Relaxed surfaces of HfTaB3Ga (Cmcm)

Miller indices refer to the conventional cell with roughly a = 3.4 Å, b = 26.2 Å, c = 3.1 Å. A slab's termination, or an adsorbate's site, needn't be the most stable one. Unless it was free, the lattice is the bulk crystal's, which may come from another functional.

A (010) slab with CO added as an adsorbate (B24CGa8Hf8OTa8), relaxed in r2SCAN with the first 32 atoms held:
50
Lattice="0 6.8296 0 -6.2147 -3.4148 0 0 0 26.2928" pbc="T T F"
Ga -5.438 0 6.32
Ga -2.331 0 6.32
Ga -5.438 3.415 6.32
Ga -2.331 3.415 6.32
Ta -3.884 -1.707 7.892
Ta -3.884 1.707 7.892
Ta -0.777 1.707 7.892
Ta -0.777 5.122 7.892
B -5.438 0 8.686
B -2.331 0 8.686
B -5.438 3.415 8.686
B -2.331 3.415 8.686
B -3.884 0 9.592
B -0.777 0 9.592
B -3.884 3.415 9.592
B -0.777 3.415 9.592
Hf -5.438 -1.707 10.529
Hf -5.438 1.707 10.529
Hf -2.331 1.707 10.529
Hf -2.331 5.122 10.529
B -3.884 0 11.448
B -0.777 0 11.448
B -3.884 3.415 11.448
B -0.777 3.415 11.448
B -5.438 0 12.345
B -2.331 0 12.345
B -5.438 3.415 12.345
B -2.331 3.415 12.345
Hf -3.884 -1.707 13.264
Hf -3.884 1.707 13.264
Hf -0.777 1.707 13.264
Hf -0.777 5.122 13.264
B -5.438 -0.003 14.219
B -2.33 0 14.164
B -5.437 3.418 14.22
B -2.33 3.415 14.163
B -3.886 0.003 15.105
B -0.774 -0.003 15.105
B -3.886 3.412 15.105
B -0.774 3.418 15.104
Ta -2.317 1.708 15.793
Ta -2.341 5.122 15.793
Ta -5.438 1.708 15.947
Ta -5.434 -1.706 16.235
Ga -0.944 -0.098 17.445
Ga -3.71 0.098 17.443
Ga -3.714 3.315 17.444
Ga -0.947 3.511 17.444
C -5.418 -1.69 18.342
O -5.418 -1.688 19.509

A (010) slab with CO added as an adsorbate (B24CGa8Hf8OTa8), relaxed in r2SCAN with the first 32 atoms held:
50
Lattice="0 6.8296 0 -6.2147 -3.4148 0 0 0 26.2928" pbc="T T F"
Ga -5.438 0 6.32
Ga -2.331 0 6.32
Ga -5.438 3.415 6.32
Ga -2.331 3.415 6.32
Ta -3.884 -1.707 7.892
Ta -3.884 1.707 7.892
Ta -0.777 1.707 7.892
Ta -0.777 5.122 7.892
B -5.438 0 8.686
B -2.331 0 8.686
B -5.438 3.415 8.686
B -2.331 3.415 8.686
B -3.884 0 9.592
B -0.777 0 9.592
B -3.884 3.415 9.592
B -0.777 3.415 9.592
Hf -5.438 -1.707 10.529
Hf -5.438 1.707 10.529
Hf -2.331 1.707 10.529
Hf -2.331 5.122 10.529
B -3.884 0 11.448
B -0.777 0 11.448
B -3.884 3.415 11.448
B -0.777 3.415 11.448
B -5.438 0 12.345
B -2.331 0 12.345
B -5.438 3.415 12.345
B -2.331 3.415 12.345
Hf -3.884 -1.707 13.264
Hf -3.884 1.707 13.264
Hf -0.777 1.707 13.264
Hf -0.777 5.122 13.264
B -5.436 0 14.205
B -2.333 0 14.205
B -5.438 3.415 14.186
B -2.33 3.415 14.186
B -3.884 3.415 15.05
B -3.884 0 15.112
B -0.784 0 15.109
B -0.77 3.415 15.109
Ta -5.432 -1.726 15.906
Ta -5.432 1.726 15.906
Ta -2.336 1.726 15.906
Ta -2.336 5.103 15.906
Ga -3.884 0 17.468
Ga -0.745 0 17.477
Ga -3.884 3.415 17.487
Ga -0.809 3.415 17.477
C -3.884 3.415 19.555
O -3.884 3.415 20.691

A (010) slab with CO added as an adsorbate (B24CGa8Hf8OTa8), relaxed in r2SCAN with the first 32 atoms held:
50
Lattice="0 6.8296 0 -6.2147 -3.4148 0 0 0 26.2928" pbc="T T F"
Ga -5.438 0 6.32
Ga -2.331 0 6.32
Ga -5.438 3.415 6.32
Ga -2.331 3.415 6.32
Ta -3.884 -1.707 7.892
Ta -3.884 1.707 7.892
Ta -0.777 1.707 7.892
Ta -0.777 5.122 7.892
B -5.438 0 8.686
B -2.331 0 8.686
B -5.438 3.415 8.686
B -2.331 3.415 8.686
B -3.884 0 9.592
B -0.777 0 9.592
B -3.884 3.415 9.592
B -0.777 3.415 9.592
Hf -5.438 -1.707 10.529
Hf -5.438 1.707 10.529
Hf -2.331 1.707 10.529
Hf -2.331 5.122 10.529
B -3.884 0 11.448
B -0.777 0 11.448
B -3.884 3.415 11.448
B -0.777 3.415 11.448
B -5.438 0 12.345
B -2.331 0 12.345
B -5.438 3.415 12.345
B -2.331 3.415 12.345
Hf -3.884 -1.707 13.264
Hf -3.884 1.707 13.264
Hf -0.777 1.707 13.264
Hf -0.777 5.122 13.264
B -5.434 0 14.2
B -2.331 -0.001 14.2
B -5.442 3.415 14.2
B -2.331 3.414 14.194
B -3.899 0.001 15.101
B -0.762 0.001 15.101
B -3.887 3.414 15.093
B -0.774 3.414 15.093
Ta -5.436 -1.705 15.929
Ta -5.439 1.709 15.929
Ta -2.331 1.688 15.899
Ta -2.331 5.136 15.889
Ga -3.874 3.413 17.408
Ga -0.787 3.413 17.408
Ga -3.779 -0.014 17.67
Ga -0.882 -0.014 17.67
C -2.331 0.135 19.356
O -2.331 0.481 20.465
